Relaxed structures from a DFT study of H2S adsorbed on bare bixbyite Y2O3(111)

They can include metastable forms and reference structures, such as a clean host or a free molecule. Learned potentials proposed many of the starting structures, and made any amorphous part.

A slab (H2O72SY48), relaxed in r2SCAN+rVV10 with the first 40 atoms held:
123
Lattice="14.9658 0 0 -7.4829 12.9608 0 0 0 25" pbc="T T F"
O -0.028 6.558 5
O -1.793 9.699 5
O 1.81 9.658 5.001
O 3.585 6.307 5.317
O -3.818 6.697 5.316
O 0.222 12.912 5.317
O 9.199 3.11 5.449
O 7.665 6.412 5.45
O 10.955 0.029 5.457
O 5.573 3.434 5.451
O 2.027 3.454 5.459
O 9.457 9.473 5.458
Y 7.277 2.026 5.811
Y 9.565 5.29 5.811
Y 5.596 5.64 5.811
Y -0.003 8.639 5.75
Y -1.866 5.791 5.893
Y 3.393 8.45 5.894
Y -1.538 11.675 5.894
Y 11.103 2.109 6.04
Y 3.754 2.286 6.041
Y 1.62 5.535 6.039
Y 7.582 8.562 6.041
Y -3.504 8.785 6.039
Y 1.873 11.597 6.039
Y 0.318 2.337 6.259
Y -5.621 11.512 6.259
Y 5.294 12.068 6.259
O 1.976 0.774 6.368
O 13.301 1.325 6.368
O 7.161 10.857 6.368
O 5.379 0.816 6.641
O 11.563 4.25 6.64
O 5.496 7.889 6.642
O -0.355 4.382 6.806
O 3.86 10.463 6.805
O -3.515 11.072 6.805
O -1.696 7.598 7.076
O 1.743 7.694 7.076
O -0.058 10.624 7.076
O 7.556 2.278 7.974
O 5.697 5.277 7.97
O 9.212 5.404 7.974
O 10.994 1.898 8.21
O 3.623 2.475 8.213
O 7.82 8.574 8.212
O 0.279 2.104 8.435
O 2.002 5.121 8.352
O -4.036 8.657 8.368
O -5.804 11.662 8.449
O 2.035 12.142 8.354
O 5.51 12.16 8.439
Y 5.574 1.339 8.809
Y 13.133 1.41 8.807
Y 11 4.169 8.798
Y 5.832 7.446 8.827
Y 7.173 10.657 8.814
Y 2.124 0.897 8.871
Y 0.007 4.326 9.02
Y 7.482 4.32 9.009
Y -3.739 10.796 9.024
Y 3.736 10.797 9.011
Y 9.106 1.181 9.22
Y 3.957 4.489 9.199
Y 1.831 7.225 9.219
Y 9.387 7.302 9.217
Y -2.111 7.741 9.216
Y 0.308 10.93 9.197
O -0.297 6.485 9.64
O 1.979 9.465 9.568
O -1.681 9.938 9.607
O 12.934 3.502 9.667
O 5.452 9.469 9.679
O -3.458 12.956 9.706
O 7.139 0.065 9.821
O 11.336 6.155 9.819
O 3.962 6.719 9.843
O 5.775 3.231 10.041
O 7.414 6.355 10.048
O 9.286 3.363 10.054
O 13.255 0.958 10.957
O 1.649 1.108 11.025
O 7.554 10.96 10.951
O 0.309 4.157 11.233
O -3.967 10.524 11.241
O 3.634 11.132 11.226
O 3.417 4.328 11.315
O 9.475 0.744 11.39
O 9.581 7.824 11.386
O 1.646 7.371 11.528
O -1.951 7.847 11.717
O 0.319 10.749 11.663
Y 2.179 9.519 11.755
Y -1.854 10.074 11.787
Y -1.689 3.132 11.894
Y -0.267 6.254 11.88
Y 7.384 0.069 11.991
Y 11.208 6.37 11.989
Y 5.592 9.963 11.987
Y -3.977 12.826 12.004
Y 11.578 0.174 12.12
Y 3.767 6.479 12.102
Y 9.032 9.896 12.145
Y 1.958 2.977 12.225
Y 9.367 2.999 12.217
Y 5.421 3.353 12.208
Y 7.666 6.599 12.214
Y 7.501 12.871 12.176
O -2.069 5.147 12.535
O 7.312 2.226 12.582
O 9.385 5.204 12.578
O 5.75 5.521 12.564
O 3.998 8.587 12.562
O -1.978 12.125 12.58
O 3.841 1.944 12.729
O 11.39 2.319 12.708
O 7.262 8.681 12.716
O -5.706 11.894 13.028
O 5.693 11.936 13.009
O -0.036 2.041 13.236
S 1.752 5.327 13.928
H -0.178 2.102 14.185
H 1.793 5.22 15.262

A slab (H2O72SY48), relaxed in r2SCAN+rVV10 with the first 40 atoms held:
123
Lattice="14.9658 0 0 -7.4829 12.9608 0 0 0 25" pbc="T T F"
O -0.028 6.558 5
O -1.793 9.699 5
O 1.81 9.658 5.001
O 3.585 6.307 5.317
O -3.818 6.697 5.316
O 0.222 12.912 5.317
O 9.199 3.11 5.449
O 7.665 6.412 5.45
O 10.955 0.029 5.457
O 5.573 3.434 5.451
O 2.027 3.454 5.459
O 9.457 9.473 5.458
Y 7.277 2.026 5.811
Y 9.565 5.29 5.811
Y 5.596 5.64 5.811
Y -0.003 8.639 5.75
Y -1.866 5.791 5.893
Y 3.393 8.45 5.894
Y -1.538 11.675 5.894
Y 11.103 2.109 6.04
Y 3.754 2.286 6.041
Y 1.62 5.535 6.039
Y 7.582 8.562 6.041
Y -3.504 8.785 6.039
Y 1.873 11.597 6.039
Y 0.318 2.337 6.259
Y -5.621 11.512 6.259
Y 5.294 12.068 6.259
O 1.976 0.774 6.368
O 13.301 1.325 6.368
O 7.161 10.857 6.368
O 5.379 0.816 6.641
O 11.563 4.25 6.64
O 5.496 7.889 6.642
O -0.355 4.382 6.806
O 3.86 10.463 6.805
O -3.515 11.072 6.805
O -1.696 7.598 7.076
O 1.743 7.694 7.076
O -0.058 10.624 7.076
O 7.559 2.277 7.974
O 5.693 5.279 7.974
O 9.211 5.405 7.979
O 10.991 1.895 8.208
O 3.628 2.475 8.209
O 7.813 8.573 8.217
O 0.285 2.107 8.436
O 2.01 5.133 8.35
O -4.041 8.654 8.367
O -5.807 11.655 8.446
O 2.034 12.136 8.357
O 5.5 12.149 8.438
Y 5.575 1.334 8.806
Y 13.135 1.415 8.825
Y 11.015 4.163 8.808
Y 5.84 7.442 8.823
Y 7.177 10.666 8.812
Y 2.128 0.894 8.874
Y -0.005 4.33 9.025
Y 7.487 4.314 9.013
Y -3.746 10.796 9.022
Y 3.73 10.803 9.007
Y 9.11 1.183 9.221
Y 3.956 4.469 9.187
Y 1.825 7.225 9.214
Y 9.389 7.302 9.228
Y -2.112 7.741 9.221
Y 0.289 10.937 9.187
O -0.281 6.516 9.639
O 1.96 9.473 9.584
O -1.687 9.941 9.611
O 12.944 3.498 9.664
O 5.439 9.465 9.685
O -3.441 12.945 9.69
O 7.141 0.062 9.82
O 11.333 6.158 9.825
O 3.969 6.727 9.87
O 5.775 3.224 10.043
O 9.287 3.357 10.056
O 7.408 6.351 10.056
O 13.208 0.924 10.949
O 1.701 1.081 11.003
O 7.536 10.964 10.954
O 0.331 4.213 11.203
O -3.984 10.519 11.237
O 3.426 4.316 11.309
O 3.637 11.061 11.266
O 9.475 0.716 11.385
O 9.562 7.823 11.406
O 1.698 7.396 11.559
O -1.962 7.852 11.71
O 0.317 10.732 11.674
Y 2.114 9.55 11.751
Y -1.886 10.073 11.787
Y -0.266 6.243 11.893
Y 5.668 10.057 11.928
Y 7.377 0.077 11.992
Y -1.629 3.091 11.98
Y 11.217 6.359 11.998
Y -3.99 12.846 12.006
Y 11.568 0.182 12.142
Y 3.732 6.333 12.055
Y 9.373 2.998 12.223
Y 5.403 3.324 12.213
Y 7.666 6.601 12.215
Y 9.023 9.922 12.153
Y 0.024 0.033 12.278
Y 1.846 2.945 12.267
O -2.054 5.157 12.538
O 7.309 2.217 12.579
O 9.374 5.202 12.578
O 5.726 5.522 12.581
O -1.977 12.126 12.568
O 3.819 1.955 12.749
O 11.371 2.303 12.722
O 7.212 8.688 12.719
O 4.002 8.602 12.861
O -5.695 11.897 13.035
O 5.688 11.927 13.017
O -0.009 2.071 13.052
H 4.246 8.522 13.789
S 1.72 5.619 13.976
H 1.682 4.779 15.023

A slab (H2O72SY48), relaxed in r2SCAN+rVV10 with the first 40 atoms held:
123
Lattice="14.9658 0 0 -7.4829 12.9608 0 0 0 25" pbc="T T F"
O -0.028 6.558 5
O -1.793 9.699 5
O 1.81 9.658 5.001
O 3.585 6.307 5.317
O -3.818 6.697 5.316
O 0.222 12.912 5.317
O 9.199 3.11 5.449
O 7.665 6.412 5.45
O 10.955 0.029 5.457
O 5.573 3.434 5.451
O 2.027 3.454 5.459
O 9.457 9.473 5.458
Y 7.277 2.026 5.811
Y 9.565 5.29 5.811
Y 5.596 5.64 5.811
Y -0.003 8.639 5.75
Y -1.866 5.791 5.893
Y 3.393 8.45 5.894
Y -1.538 11.675 5.894
Y 11.103 2.109 6.04
Y 3.754 2.286 6.041
Y 1.62 5.535 6.039
Y 7.582 8.562 6.041
Y -3.504 8.785 6.039
Y 1.873 11.597 6.039
Y 0.318 2.337 6.259
Y -5.621 11.512 6.259
Y 5.294 12.068 6.259
O 1.976 0.774 6.368
O 13.301 1.325 6.368
O 7.161 10.857 6.368
O 5.379 0.816 6.641
O 11.563 4.25 6.64
O 5.496 7.889 6.642
O -0.355 4.382 6.806
O 3.86 10.463 6.805
O -3.515 11.072 6.805
O -1.696 7.598 7.076
O 1.743 7.694 7.076
O -0.058 10.624 7.076
O 7.556 2.279 7.974
O 5.697 5.277 7.97
O 9.213 5.404 7.974
O 10.994 1.898 8.21
O 3.623 2.475 8.213
O 7.82 8.574 8.211
O 0.279 2.104 8.435
O 2.002 5.121 8.352
O -4.036 8.657 8.368
O -5.804 11.662 8.449
O 2.035 12.142 8.354
O 5.51 12.16 8.439
Y 5.574 1.339 8.809
Y 13.133 1.41 8.807
Y 11.001 4.169 8.798
Y 5.832 7.446 8.827
Y 7.173 10.657 8.814
Y 2.124 0.897 8.871
Y 0.007 4.326 9.02
Y 7.482 4.32 9.009
Y -3.739 10.796 9.024
Y 3.736 10.797 9.011
Y 9.106 1.181 9.22
Y 3.957 4.489 9.199
Y 1.831 7.225 9.219
Y 9.387 7.303 9.217
Y -2.111 7.742 9.216
Y 0.308 10.93 9.197
O -0.298 6.485 9.64
O 1.979 9.465 9.568
O -1.681 9.938 9.607
O 12.934 3.502 9.667
O 5.452 9.469 9.679
O -3.458 12.957 9.706
O 7.139 0.065 9.821
O 11.336 6.155 9.82
O 3.962 6.719 9.843
O 5.776 3.231 10.042
O 7.414 6.355 10.049
O 9.286 3.363 10.054
O 13.255 0.958 10.957
O 1.649 1.109 11.025
O 7.554 10.96 10.951
O 0.31 4.157 11.233
O -3.967 10.524 11.241
O 3.634 11.133 11.226
O 3.417 4.329 11.315
O 9.475 0.745 11.39
O 9.581 7.824 11.386
O 1.646 7.371 11.528
O -1.95 7.847 11.717
O 0.319 10.749 11.663
Y 2.179 9.519 11.755
Y -1.854 10.075 11.787
Y -1.689 3.133 11.894
Y -0.267 6.254 11.88
Y 7.384 0.07 11.991
Y 11.208 6.37 11.988
Y 5.592 9.964 11.987
Y -3.977 12.827 12.004
Y 11.578 0.174 12.12
Y 3.767 6.479 12.102
Y 9.032 9.896 12.145
Y 1.959 2.977 12.226
Y 9.367 2.999 12.217
Y 5.421 3.353 12.208
Y 7.666 6.599 12.214
Y 7.501 12.872 12.175
O -2.069 5.147 12.535
O 7.312 2.226 12.582
O 9.385 5.205 12.578
O 5.75 5.521 12.564
O 3.999 8.588 12.562
O -1.978 12.126 12.58
O 3.841 1.944 12.729
O 11.391 2.319 12.708
O 7.262 8.681 12.716
O -5.706 11.895 13.027
O 5.694 11.937 13.008
O -0.035 2.041 13.237
S 1.754 5.328 13.929
H -0.181 2.096 14.186
H 1.794 5.218 15.263

A slab (H2O72SY48), relaxed in r2SCAN+rVV10 with the first 40 atoms held:
123
Lattice="14.9658 0 0 -7.4829 12.9608 0 0 0 25" pbc="T T F"
O -0.028 6.558 5
O -1.793 9.699 5
O 1.81 9.658 5.001
O 3.585 6.307 5.317
O -3.818 6.697 5.316
O 0.222 12.912 5.317
O 9.199 3.11 5.449
O 7.665 6.412 5.45
O 10.955 0.029 5.457
O 5.573 3.434 5.451
O 2.027 3.454 5.459
O 9.457 9.473 5.458
Y 7.277 2.026 5.811
Y 9.565 5.29 5.811
Y 5.596 5.64 5.811
Y -0.003 8.639 5.75
Y -1.866 5.791 5.893
Y 3.393 8.45 5.894
Y -1.538 11.675 5.894
Y 11.103 2.109 6.04
Y 3.754 2.286 6.041
Y 1.62 5.535 6.039
Y 7.582 8.562 6.041
Y -3.504 8.785 6.039
Y 1.873 11.597 6.039
Y 0.318 2.337 6.259
Y -5.621 11.512 6.259
Y 5.294 12.068 6.259
O 1.976 0.774 6.368
O 13.301 1.325 6.368
O 7.161 10.857 6.368
O 5.379 0.816 6.641
O 11.563 4.25 6.64
O 5.496 7.889 6.642
O -0.355 4.382 6.806
O 3.86 10.463 6.805
O -3.515 11.072 6.805
O -1.696 7.598 7.076
O 1.743 7.694 7.076
O -0.058 10.624 7.076
O 7.553 2.275 7.974
O 5.675 5.272 7.975
O 9.201 5.383 7.97
O 10.995 1.896 8.211
O 3.626 2.486 8.21
O 7.812 8.581 8.213
O 0.289 2.104 8.439
O 2.012 5.122 8.354
O -4.053 8.661 8.352
O -5.804 11.662 8.435
O 2.029 12.122 8.367
O 5.515 12.151 8.449
Y 2.134 0.877 8.807
Y 5.59 1.345 8.799
Y 13.123 1.415 8.814
Y 11.012 4.182 8.826
Y 5.852 7.458 8.809
Y 7.194 10.667 8.871
Y -0.004 4.322 9.011
Y 7.48 4.316 9.009
Y -3.744 10.786 9.02
Y 3.733 10.796 9.023
Y 9.11 1.175 9.217
Y 3.949 4.479 9.221
Y 1.825 7.224 9.197
Y 9.388 7.284 9.199
Y -2.145 7.757 9.218
Y 0.274 10.913 9.216
O -0.279 6.509 9.568
O 1.96 9.442 9.607
O -1.722 9.971 9.639
O 4.046 0.004 9.667
O -2.012 3.499 9.679
O 5.463 9.472 9.706
O 7.142 0.061 9.819
O 11.317 6.165 9.843
O 3.967 6.741 9.822
O 9.276 3.358 10.048
O 7.39 6.338 10.042
O 5.75 3.233 10.054
O 13.194 0.934 10.951
O 1.681 0.998 10.957
O 7.615 10.974 11.025
O 0.338 4.243 11.226
O -4.041 10.61 11.232
O 3.611 11.129 11.241
O 9.52 7.832 11.315
O 9.465 0.746 11.385
O 3.386 4.378 11.39
O -1.927 7.845 11.528
O 1.663 7.305 11.663
O 0.284 10.721 11.716
Y -0.333 6.309 11.756
Y 2.166 9.524 11.787
Y -1.937 10.06 11.88
Y -3.929 12.852 11.894
Y 7.392 0.064 11.988
Y -1.654 3.131 11.987
Y 3.848 6.527 11.992
Y 5.611 9.987 12.004
Y 11.534 0.186 12.145
Y 1.841 2.841 12.12
Y 11.207 6.453 12.102
Y 14.876 0.024 12.176
Y 9.361 3.017 12.214
Y 5.393 3.344 12.217
Y 7.672 6.584 12.208
Y 9.079 9.771 12.225
O -1.994 12.174 12.534
O 7.294 2.226 12.578
O -2.049 5.199 12.562
O 9.386 5.215 12.563
O 5.751 5.511 12.582
O 4.004 8.606 12.58
O 3.792 1.932 12.709
O 11.367 2.326 12.716
O 7.243 8.658 12.729
O 0.004 2.057 13.009
O 5.667 11.95 13.027
O -5.7 11.966 13.237
S -3.747 8.774 13.928
H -5.578 12.06 14.186
H -3.867 8.805 15.261

A slab (H2O72SY48), relaxed in r2SCAN+rVV10 with the first 40 atoms held:
123
Lattice="14.9658 0 0 -7.4829 12.9608 0 0 0 25" pbc="T T F"
O -0.028 6.558 5
O -1.793 9.699 5
O 1.81 9.658 5.001
O 3.585 6.307 5.317
O -3.818 6.697 5.316
O 0.222 12.912 5.317
O 9.199 3.11 5.449
O 7.665 6.412 5.45
O 10.955 0.029 5.457
O 5.573 3.434 5.451
O 2.027 3.454 5.459
O 9.457 9.473 5.458
Y 7.277 2.026 5.811
Y 9.565 5.29 5.811
Y 5.596 5.64 5.811
Y -0.003 8.639 5.75
Y -1.866 5.791 5.893
Y 3.393 8.45 5.894
Y -1.538 11.675 5.894
Y 11.103 2.109 6.04
Y 3.754 2.286 6.041
Y 1.62 5.535 6.039
Y 7.582 8.562 6.041
Y -3.504 8.785 6.039
Y 1.873 11.597 6.039
Y 0.318 2.337 6.259
Y -5.621 11.512 6.259
Y 5.294 12.068 6.259
O 1.976 0.774 6.368
O 13.301 1.325 6.368
O 7.161 10.857 6.368
O 5.379 0.816 6.641
O 11.563 4.25 6.64
O 5.496 7.889 6.642
O -0.355 4.382 6.806
O 3.86 10.463 6.805
O -3.515 11.072 6.805
O -1.696 7.598 7.076
O 1.743 7.694 7.076
O -0.058 10.624 7.076
O 7.541 2.296 7.97
O 5.673 5.276 7.975
O 9.208 5.405 7.974
O 11.005 1.9 8.213
O 3.624 2.486 8.212
O 7.819 8.572 8.21
O 0.279 2.104 8.449
O 1.997 5.138 8.368
O -4.057 8.653 8.354
O -5.809 11.653 8.439
O 2.041 12.134 8.352
O 5.515 12.151 8.436
Y 2.143 0.883 8.814
Y 5.595 1.328 8.827
Y 11.012 4.158 8.809
Y 5.849 7.443 8.799
Y 7.172 10.669 8.807
Y 13.12 1.392 8.871
Y -0.003 4.325 9.024
Y 7.477 4.32 9.009
Y -3.742 10.798 9.011
Y 3.727 10.804 9.02
Y 9.094 1.183 9.199
Y 3.942 4.479 9.217
Y 1.828 7.262 9.216
Y 9.384 7.296 9.221
Y -2.143 7.763 9.197
Y 0.304 10.934 9.219
O -0.289 6.537 9.608
O 2.009 9.461 9.64
O -1.71 9.942 9.568
O -2.015 3.488 9.706
O 5.46 9.45 9.667
O -3.45 12.948 9.679
O 7.16 0.072 9.842
O 11.334 6.15 9.821
O 3.961 6.74 9.82
O 5.749 3.244 10.048
O 9.274 3.386 10.041
O 7.404 6.36 10.054
O 13.175 0.874 11.025
O 1.691 1.062 10.951
O 7.503 11.001 10.957
O 0.346 4.264 11.241
O -3.981 10.542 11.226
O 3.722 11.15 11.232
O 9.502 0.796 11.315
O 3.393 4.386 11.386
O 9.577 7.834 11.39
O 0.271 10.702 11.528
O 1.656 7.349 11.717
O -1.992 7.863 11.664
Y -0.321 6.318 11.787
Y -1.856 10.089 11.755
Y 2.194 9.603 11.88
Y 5.609 9.932 11.894
Y -1.643 3.103 12.004
Y 11.208 6.36 11.992
Y 3.838 6.522 11.989
Y -3.948 12.822 11.987
Y 7.465 0.024 12.102
Y 1.873 2.874 12.145
Y 9.019 9.94 12.12
Y 0.062 0.061 12.176
Y 11.402 0.208 12.225
Y 9.345 3.019 12.207
Y 5.411 3.34 12.214
Y 7.678 6.613 12.218
O 4.053 8.596 12.535
O 7.303 2.22 12.564
O -2.035 5.185 12.58
O 9.376 5.22 12.582
O 5.76 5.526 12.578
O -1.96 12.13 12.562
O 3.811 1.949 12.716
O 11.356 2.354 12.729
O 7.256 8.705 12.709
O 0.029 2.073 13.027
O -5.708 11.923 13.009
O 5.726 11.91 13.238
S 1.985 11.815 13.927
H 5.749 11.757 14.187
H 2.066 11.9 15.262

A slab (H2O72SY48), relaxed in r2SCAN+rVV10 with the first 40 atoms held:
123
Lattice="14.9658 0 0 -7.4829 12.9608 0 0 0 25" pbc="T T F"
O -0.028 6.558 5
O -1.793 9.699 5
O 1.81 9.658 5.001
O 3.585 6.307 5.317
O -3.818 6.697 5.316
O 0.222 12.912 5.317
O 9.199 3.11 5.449
O 7.665 6.412 5.45
O 10.955 0.029 5.457
O 5.573 3.434 5.451
O 2.027 3.454 5.459
O 9.457 9.473 5.458
Y 7.277 2.026 5.811
Y 9.565 5.29 5.811
Y 5.596 5.64 5.811
Y -0.003 8.639 5.75
Y -1.866 5.791 5.893
Y 3.393 8.45 5.894
Y -1.538 11.675 5.894
Y 11.103 2.109 6.04
Y 3.754 2.286 6.041
Y 1.62 5.535 6.039
Y 7.582 8.562 6.041
Y -3.504 8.785 6.039
Y 1.873 11.597 6.039
Y 0.318 2.337 6.259
Y -5.621 11.512 6.259
Y 5.294 12.068 6.259
O 1.976 0.774 6.368
O 13.301 1.325 6.368
O 7.161 10.857 6.368
O 5.379 0.816 6.641
O 11.563 4.25 6.64
O 5.496 7.889 6.642
O -0.355 4.382 6.806
O 3.86 10.463 6.805
O -3.515 11.072 6.805
O -1.696 7.598 7.076
O 1.743 7.694 7.076
O -0.058 10.624 7.076
O 7.554 2.289 7.971
O 5.682 5.27 7.972
O 9.197 5.397 7.973
O 11.001 1.896 8.211
O 3.622 2.48 8.21
O 7.811 8.576 8.212
O 0.294 2.118 8.446
O 2.01 5.13 8.364
O -4.058 8.657 8.36
O -5.806 11.643 8.445
O 2.044 12.136 8.363
O 5.494 12.148 8.448
Y 2.133 0.87 8.835
Y 5.575 1.339 8.803
Y 13.14 1.415 8.834
Y 11.013 4.158 8.803
Y 5.862 7.449 8.799
Y 7.17 10.67 8.815
Y -0.005 4.35 9.049
Y 7.486 4.313 9.015
Y -3.724 10.785 9.039
Y 3.709 10.784 9.033
Y 9.112 1.185 9.215
Y 3.954 4.465 9.19
Y 1.819 7.237 9.211
Y 9.382 7.296 9.217
Y -2.142 7.75 9.215
Y 0.289 10.944 9.198
O -0.284 6.549 9.633
O 1.947 9.453 9.619
O -1.681 9.939 9.617
O -2.01 3.508 9.684
O 5.438 9.455 9.697
O -3.44 12.941 9.682
O 7.141 0.098 9.8
O 11.302 6.139 9.8
O 4 6.727 9.821
O 5.751 3.237 10.052
O 9.283 3.36 10.054
O 7.399 6.35 10.054
O 13.214 0.934 10.959
O 1.689 1.034 10.963
O 7.531 10.966 10.958
O 0.36 4.29 11.269
O -3.95 10.505 11.26
O 3.61 11.045 11.303
O 9.478 0.739 11.382
O 3.405 4.375 11.378
O 9.547 7.815 11.393
O 0.322 10.83 11.539
O 1.777 7.305 11.555
O -2.075 7.829 11.56
Y 2.038 9.543 11.84
Y -1.8 10.034 11.833
Y -0.336 6.389 11.88
Y 3.824 6.425 11.935
Y 5.656 10.061 11.937
Y 7.372 0.086 11.97
Y -1.617 3.123 11.995
Y 11.196 6.346 11.971
Y -3.962 12.792 11.996
Y 11.563 0.188 12.141
Y 1.854 2.844 12.142
Y 9.032 9.916 12.142
Y 9.374 2.998 12.221
Y 5.411 3.334 12.221
Y 7.676 6.607 12.215
Y 0.014 0.013 12.282
O 7.306 2.236 12.578
O -2.042 5.193 12.556
O 9.361 5.196 12.579
O 5.743 5.528 12.594
O -1.96 12.103 12.578
O 3.824 1.936 12.702
O 11.385 2.32 12.72
O 7.213 8.693 12.717
O 4.013 8.596 12.874
O 0.026 2.076 13.035
O -5.693 11.892 13.027
O 5.685 11.934 13.024
H 4.205 8.578 13.818
S 0.35 8.4 13.888
H -0.482 9.017 14.746

A slab (H2O72SY48), relaxed in r2SCAN+rVV10 with the first 40 atoms held:
123
Lattice="14.9658 0 0 -7.4829 12.9608 0 0 0 25" pbc="T T F"
O -0.028 6.558 5
O -1.793 9.699 5
O 1.81 9.658 5.001
O 3.585 6.307 5.317
O -3.818 6.697 5.316
O 0.222 12.912 5.317
O 9.199 3.11 5.449
O 7.665 6.412 5.45
O 10.955 0.029 5.457
O 5.573 3.434 5.451
O 2.027 3.454 5.459
O 9.457 9.473 5.458
Y 7.277 2.026 5.811
Y 9.565 5.29 5.811
Y 5.596 5.64 5.811
Y -0.003 8.639 5.75
Y -1.866 5.791 5.893
Y 3.393 8.45 5.894
Y -1.538 11.675 5.894
Y 11.103 2.109 6.04
Y 3.754 2.286 6.041
Y 1.62 5.535 6.039
Y 7.582 8.562 6.041
Y -3.504 8.785 6.039
Y 1.873 11.597 6.039
Y 0.318 2.337 6.259
Y -5.621 11.512 6.259
Y 5.294 12.068 6.259
O 1.976 0.774 6.368
O 13.301 1.325 6.368
O 7.161 10.857 6.368
O 5.379 0.816 6.641
O 11.563 4.25 6.64
O 5.496 7.889 6.642
O -0.355 4.382 6.806
O 3.86 10.463 6.805
O -3.515 11.072 6.805
O -1.696 7.598 7.076
O 1.743 7.694 7.076
O -0.058 10.624 7.076
O 7.541 2.291 7.973
O 5.673 5.275 7.98
O 9.208 5.408 7.974
O 11.002 1.905 8.208
O 3.629 2.48 8.217
O 7.823 8.572 8.209
O 0.287 2.105 8.447
O 2.003 5.136 8.368
O -4.051 8.655 8.357
O -5.795 11.65 8.438
O 2.026 12.135 8.35
O 5.51 12.154 8.436
Y 2.134 0.883 8.812
Y 5.595 1.337 8.823
Y 11.016 4.162 8.806
Y 5.846 7.458 8.808
Y 7.167 10.668 8.825
Y 13.121 1.397 8.873
Y 0 4.319 9.022
Y 7.48 4.328 9.013
Y -3.744 10.79 9.007
Y 3.73 10.792 9.024
Y 9.111 1.191 9.186
Y 3.941 4.481 9.228
Y 1.829 7.261 9.222
Y 9.38 7.299 9.222
Y -2.14 7.743 9.186
Y 0.307 10.929 9.213
O -0.289 6.53 9.611
O 1.974 9.459 9.639
O -1.708 9.922 9.585
O -2.014 3.508 9.69
O 5.458 9.462 9.664
O -3.44 12.939 9.686
O 11.335 6.154 9.82
O 3.96 6.736 9.826
O 7.15 0.074 9.87
O 9.28 3.389 10.043
O 5.756 3.24 10.056
O 7.41 6.364 10.057
O 7.555 10.976 10.949
O 13.173 0.933 11.002
O 1.697 1.045 10.954
O 0.359 4.252 11.237
O 3.662 11.141 11.202
O 9.508 0.809 11.308
O -3.921 10.58 11.267
O 3.404 4.37 11.407
O 9.602 7.848 11.386
O 0.222 10.734 11.558
O 1.657 7.336 11.71
O -1.976 7.87 11.674
Y -0.304 6.291 11.788
Y -1.851 10.017 11.752
Y 2.203 9.609 11.893
Y -4.067 12.841 11.929
Y -1.654 3.083 12.005
Y 11.205 6.35 11.992
Y 3.844 6.535 11.998
Y 5.614 10.005 11.98
Y 7.609 0.066 12.054
Y 9.018 9.928 12.142
Y 1.855 2.853 12.152
Y 9.379 3.017 12.213
Y 5.41 3.339 12.215
Y 7.676 6.619 12.223
Y 14.919 0.004 12.279
Y 11.486 0.127 12.265
O 4.037 8.604 12.538
O 7.314 2.198 12.581
O -2.036 5.186 12.568
O 9.385 5.222 12.579
O 5.768 5.517 12.579
O 3.83 1.902 12.719
O 11.357 2.33 12.749
O 7.279 8.696 12.722
O -1.973 12.124 12.862
O 0.021 2.08 13.035
O -5.697 11.923 13.018
O 5.686 11.917 13.052
H -2.023 12.375 13.791
S 1.743 11.637 13.977
H 2.499 12.032 15.014
